Relaxed structures: Pnma SnS(100) on Pnma CuSbS2(001)

4 cells of SnS(100) on 3 of CuSbS2(001), with [010] along [010]; the film is strained by +2.4% and −4.9% in the plane and +1.1% along its normal. The learned potential PET-MAD placed the film on the substrate, for up to three pairs of terminations. DFT then relaxed up to 6 Å on each side of the interface, with the rest of the substrate held and the rest of the film rigid, and the same atoms of each slab alone.

The interface (24 Cu, 80 S, 24 Sb and 32 Sn atoms), relaxed in r2SCAN+rVV10:
160
Lattice="3.7688 0 0 0 18.1273 0 0 0 64" pbc="T T F"
Sb 0.948 4.495 7.214
Sb 0.948 10.537 7.214
Sb 0.948 16.58 7.214
S 0.947 0.781 7.593
S 0.947 6.824 7.593
S 0.947 12.866 7.593
Cu 2.834 1.495 8.661
Cu 2.834 7.538 8.661
Cu 2.834 13.58 8.661
S 2.831 3.757 8.79
S 2.831 9.799 8.79
S 2.831 15.841 8.79
S 2.822 0.765 10.826
S 2.822 6.808 10.826
S 2.822 12.85 10.826
Cu 2.826 4.528 10.925
Cu 2.826 10.571 10.925
Cu 2.826 16.613 10.925
S 0.942 3.773 11.984
S 0.942 9.816 11.984
S 0.942 15.858 11.984
Sb 0.942 1.37 12.468
Sb 0.942 7.412 12.468
Sb 0.942 13.455 12.468
Sb 2.827 4.672 14.301
Sb 2.827 10.715 14.301
Sb 2.827 16.757 14.301
S 2.827 2.269 14.786
S 2.827 8.311 14.786
S 2.827 14.354 14.786
Cu 0.942 1.515 15.869
Cu 0.942 7.557 15.869
Cu 0.942 13.6 15.869
S 0.942 5.284 15.955
S 0.942 11.327 15.955
S 0.942 17.369 15.955
S 0.942 2.263 18.022
S 0.942 8.305 18.022
S 0.942 14.348 18.022
Cu 0.942 4.536 18.108
Cu 0.942 10.579 18.108
Cu 0.942 16.621 18.108
S 2.827 5.29 19.192
S 2.827 11.333 19.192
S 2.827 17.375 19.192
Sb 2.827 1.651 19.676
Sb 2.827 7.694 19.676
Sb 2.827 13.736 19.676
Sb 0.942 4.391 21.509
Sb 0.942 10.434 21.509
Sb 0.942 16.476 21.509
S 0.942 0.752 21.993
S 0.942 6.795 21.993
S 0.942 12.837 21.993
Cu 2.827 1.506 23.076
Cu 2.827 7.549 23.076
Cu 2.827 13.591 23.076
S 2.827 3.78 23.163
S 2.827 9.822 23.163
S 2.827 15.864 23.163
S 2.827 0.758 25.229
S 2.827 6.801 25.229
S 2.827 12.843 25.229
Cu 2.827 4.527 25.316
Cu 2.827 10.57 25.316
Cu 2.827 16.612 25.316
S 0.942 3.773 26.399
S 0.942 9.816 26.399
S 0.942 15.858 26.399
Sb 0.942 1.37 26.883
Sb 0.942 7.412 26.883
Sb 0.942 13.455 26.883
Sb 2.827 4.672 28.716
Sb 2.827 10.715 28.716
Sb 2.827 16.757 28.716
S 2.827 2.269 29.201
S 2.827 8.311 29.201
S 2.827 14.354 29.201
Cu 0.942 1.51 30.279
Cu 0.942 7.559 30.294
Cu 0.942 13.581 30.268
S 0.942 5.283 30.367
S 0.941 11.312 30.378
S 0.942 17.364 30.367
S 0.926 2.313 32.391
S 0.931 8.36 32.413
S 0.933 14.403 32.37
Cu 0.934 4.566 32.537
Cu 0.936 16.659 32.542
Cu 0.933 10.619 32.567
S 2.818 5.26 33.589
S 2.817 11.322 33.642
S 2.82 17.342 33.62
Sb 2.811 1.57 33.959
Sb 2.816 7.607 33.988
Sb 2.817 13.69 33.952
Sn 0.904 6.304 36.821
Sn 0.901 10.967 36.843
Sn 0.901 15.478 36.92
Sn 0.905 1.819 36.986
S 2.788 4.562 37.24
S 2.785 9.179 37.232
S 2.788 0.059 37.36
S 2.785 13.697 37.363
S 0.9 6.874 39.367
S 0.901 2.382 39.524
S 0.899 11.386 39.481
S 0.9 15.943 39.503
Sn 2.785 8.658 39.779
Sn 2.786 4.173 39.851
Sn 2.784 13.133 39.914
Sn 2.785 17.693 39.928
Sn 0.902 0.778 42.552
Sn 0.902 5.31 42.552
Sn 0.902 9.842 42.552
Sn 0.902 14.374 42.552
S 2.783 2.54 42.906
S 2.783 7.072 42.906
S 2.783 11.604 42.906
S 2.783 16.136 42.906
S 0.896 0.274 45.159
S 0.896 4.806 45.159
S 0.896 9.338 45.159
S 0.896 13.87 45.159
Sn 2.781 3.043 45.511
Sn 2.781 7.575 45.511
Sn 2.781 12.106 45.511
Sn 2.781 16.638 45.511
Sn 0.894 1.891 48.194
Sn 0.894 6.422 48.194
Sn 0.894 10.954 48.194
Sn 0.894 15.486 48.194
S 2.78 0.131 48.551
S 2.78 4.663 48.551
S 2.78 9.194 48.551
S 2.78 13.726 48.551
S 0.899 2.4 50.796
S 0.899 6.932 50.796
S 0.899 11.463 50.796
S 0.899 15.995 50.796
Sn 2.784 4.161 51.155
Sn 2.784 8.693 51.155
Sn 2.784 13.224 51.155
Sn 2.784 17.756 51.155
Sn 0.896 0.755 53.863
Sn 0.896 5.287 53.863
Sn 0.896 9.819 53.863
Sn 0.896 14.35 53.863
S 2.778 2.525 54.225
S 2.778 7.057 54.225
S 2.778 11.589 54.225
S 2.778 16.121 54.225
S 0.89 0.252 56.419
S 0.89 4.784 56.419
S 0.89 9.316 56.419
S 0.89 13.848 56.419
Sn 2.774 3.01 56.8
Sn 2.774 7.542 56.8
Sn 2.774 12.073 56.8
Sn 2.774 16.605 56.8

The strained slab of Pnma SnS(100) alone (32 S and 32 Sn atoms), relaxed in r2SCAN+rVV10:
64
Lattice="3.7688 0 0 0 18.1273 0 0 0 33.6" pbc="T T F"
Sn 0.895 1.845 6.859
Sn 0.895 6.377 6.858
Sn 0.895 10.909 6.858
Sn 0.895 15.44 6.859
S 2.779 0.079 7.241
S 2.779 4.611 7.241
S 2.779 9.144 7.241
S 2.78 13.675 7.241
S 0.895 2.335 9.425
S 0.895 6.866 9.425
S 0.895 11.398 9.425
S 0.895 15.93 9.425
Sn 2.78 4.104 9.809
Sn 2.78 8.635 9.809
Sn 2.78 13.167 9.809
Sn 2.78 17.699 9.809
Sn 0.898 0.714 12.502
Sn 0.898 5.246 12.502
Sn 0.898 9.777 12.502
Sn 0.898 14.309 12.502
S 2.78 2.475 12.856
S 2.78 7.007 12.856
S 2.78 11.539 12.856
S 2.78 16.071 12.856
S 0.892 0.209 15.109
S 0.892 4.741 15.109
S 0.892 9.273 15.109
S 0.892 13.805 15.109
Sn 2.777 2.978 15.461
Sn 2.777 7.51 15.461
Sn 2.777 12.042 15.461
Sn 2.777 16.574 15.461
Sn 0.89 1.826 18.144
Sn 0.89 6.358 18.144
Sn 0.89 10.889 18.144
Sn 0.89 15.421 18.144
S 2.777 0.066 18.501
S 2.777 4.598 18.501
S 2.777 9.13 18.501
S 2.777 13.662 18.501
S 0.896 2.335 20.746
S 0.896 6.867 20.746
S 0.896 11.399 20.746
S 0.896 15.931 20.746
Sn 2.78 4.096 21.105
Sn 2.78 8.628 21.105
Sn 2.78 13.16 21.105
Sn 2.78 17.691 21.105
Sn 0.893 0.69 23.813
Sn 0.893 5.222 23.813
Sn 0.893 9.754 23.813
Sn 0.893 14.286 23.813
S 2.775 2.461 24.175
S 2.775 6.992 24.175
S 2.775 11.524 24.175
S 2.775 16.056 24.175
S 0.886 0.187 26.369
S 0.886 4.719 26.369
S 0.886 9.251 26.369
S 0.886 13.783 26.369
Sn 2.771 2.945 26.749
Sn 2.771 7.477 26.749
Sn 2.771 12.009 26.749
Sn 2.771 16.54 26.749

The interface (24 Cu, 80 S, 24 Sb and 32 Sn atoms), relaxed in r2SCAN+rVV10:
160
Lattice="3.7688 0 0 0 18.1273 0 0 0 64" pbc="T T F"
S 0.941 2.344 7.274
S 0.941 8.387 7.274
S 0.941 14.429 7.274
Cu 0.945 4.447 7.94
Cu 0.945 10.49 7.94
Cu 0.945 16.532 7.94
S 2.829 5.472 8.366
S 2.829 11.514 8.366
S 2.829 17.557 8.366
Sb 2.827 1.808 8.917
Sb 2.827 7.851 8.917
Sb 2.827 13.893 8.917
Sb 0.94 4.441 10.899
Sb 0.94 10.484 10.899
Sb 0.94 16.526 10.899
S 0.942 0.787 11.359
S 0.942 6.83 11.359
S 0.942 12.872 11.359
Cu 2.827 1.506 12.425
Cu 2.827 7.549 12.425
Cu 2.827 13.591 12.425
S 2.827 3.78 12.511
S 2.827 9.822 12.511
S 2.827 15.864 12.511
S 2.827 0.758 14.578
S 2.827 6.801 14.578
S 2.827 12.843 14.578
Cu 2.827 4.527 14.664
Cu 2.827 10.57 14.664
Cu 2.827 16.612 14.664
S 0.942 3.773 15.748
S 0.942 9.816 15.748
S 0.942 15.858 15.748
Sb 0.942 1.37 16.232
Sb 0.942 7.412 16.232
Sb 0.942 13.455 16.232
Sb 2.827 4.672 18.065
Sb 2.827 10.715 18.065
Sb 2.827 16.757 18.065
S 2.827 2.269 18.549
S 2.827 8.311 18.549
S 2.827 14.354 18.549
Cu 0.942 1.515 19.633
Cu 0.942 7.557 19.633
Cu 0.942 13.6 19.633
S 0.942 5.284 19.719
S 0.942 11.327 19.719
S 0.942 17.369 19.719
S 0.942 2.263 21.786
S 0.942 8.305 21.786
S 0.942 14.348 21.786
Cu 0.942 4.536 21.872
Cu 0.942 10.579 21.872
Cu 0.942 16.621 21.872
S 2.827 5.29 22.955
S 2.827 11.333 22.955
S 2.827 17.375 22.955
Sb 2.827 1.651 23.439
Sb 2.827 7.694 23.439
Sb 2.827 13.736 23.439
Sb 0.942 4.391 25.273
Sb 0.942 10.434 25.273
Sb 0.942 16.476 25.273
S 0.942 0.752 25.757
S 0.942 6.795 25.757
S 0.942 12.837 25.757
Cu 2.827 1.506 26.84
Cu 2.827 7.549 26.84
Cu 2.827 13.591 26.84
S 2.827 3.78 26.927
S 2.827 9.822 26.927
S 2.827 15.864 26.927
S 2.827 0.758 28.993
S 2.827 6.801 28.993
S 2.827 12.843 28.993
Cu 2.827 4.527 29.079
Cu 2.827 10.57 29.079
Cu 2.827 16.612 29.079
S 0.942 9.821 30.11
S 0.942 15.861 30.134
S 0.942 3.814 30.179
Sb 0.942 1.449 30.622
Sb 0.942 7.444 30.642
Sb 0.942 13.472 30.637
Sb 2.827 10.831 32.413
Sb 2.827 16.762 32.469
Sb 2.828 4.818 32.65
S 2.827 8.447 32.972
S 2.827 14.385 33.105
Cu 0.943 1.447 33.357
S 2.828 2.57 33.604
S 0.943 11.306 34.048
Cu 0.943 7.863 34.105
Cu 0.943 13.557 34.061
S 0.942 17.423 34.057
S 0.943 5.614 34.18
Sn 0.942 8.982 36.511
Sn 0.942 13.871 36.682
Sn 0.943 4.299 36.894
S 2.827 10.71 36.92
Sn 0.943 0.014 37.148
S 2.827 6.122 37.141
S 2.827 15.524 37.249
S 2.827 1.778 37.456
S 0.942 8.519 39.078
S 0.942 12.97 39.104
Sn 2.827 11.183 39.504
S 0.943 4.081 39.615
Sn 2.827 6.767 39.633
S 0.942 17.552 39.715
Sn 2.827 15.776 39.92
Sn 2.827 2.343 40.017
Sn 0.944 1 42.534
Sn 0.944 5.532 42.534
Sn 0.944 10.063 42.534
Sn 0.944 14.595 42.534
S 2.826 3.77 42.888
S 2.826 8.302 42.888
S 2.826 12.834 42.888
S 2.826 17.366 42.888
S 0.939 1.504 45.141
S 0.939 6.036 45.141
S 0.939 10.568 45.141
S 0.939 15.1 45.141
Sn 2.824 3.267 45.493
Sn 2.824 7.799 45.493
Sn 2.824 12.331 45.493
Sn 2.824 16.863 45.493
Sn 0.937 4.42 48.176
Sn 0.937 8.951 48.176
Sn 0.937 13.483 48.176
Sn 0.937 18.015 48.176
S 2.823 1.647 48.533
S 2.823 6.179 48.533
S 2.823 10.711 48.533
S 2.823 15.243 48.533
S 0.942 3.91 50.778
S 0.942 8.442 50.778
S 0.942 12.974 50.778
S 0.942 17.506 50.778
Sn 2.826 2.15 51.137
Sn 2.826 6.681 51.137
Sn 2.826 11.213 51.137
Sn 2.826 15.745 51.137
Sn 0.939 1.023 53.845
Sn 0.939 5.555 53.845
Sn 0.939 10.087 53.845
Sn 0.939 14.619 53.845
S 2.821 3.785 54.208
S 2.821 8.317 54.208
S 2.821 12.848 54.208
S 2.821 17.38 54.208
S 0.933 1.526 56.401
S 0.933 6.058 56.401
S 0.933 10.59 56.401
S 0.933 15.122 56.401
Sn 2.817 3.3 56.782
Sn 2.817 7.832 56.782
Sn 2.817 12.364 56.782
Sn 2.817 16.896 56.782
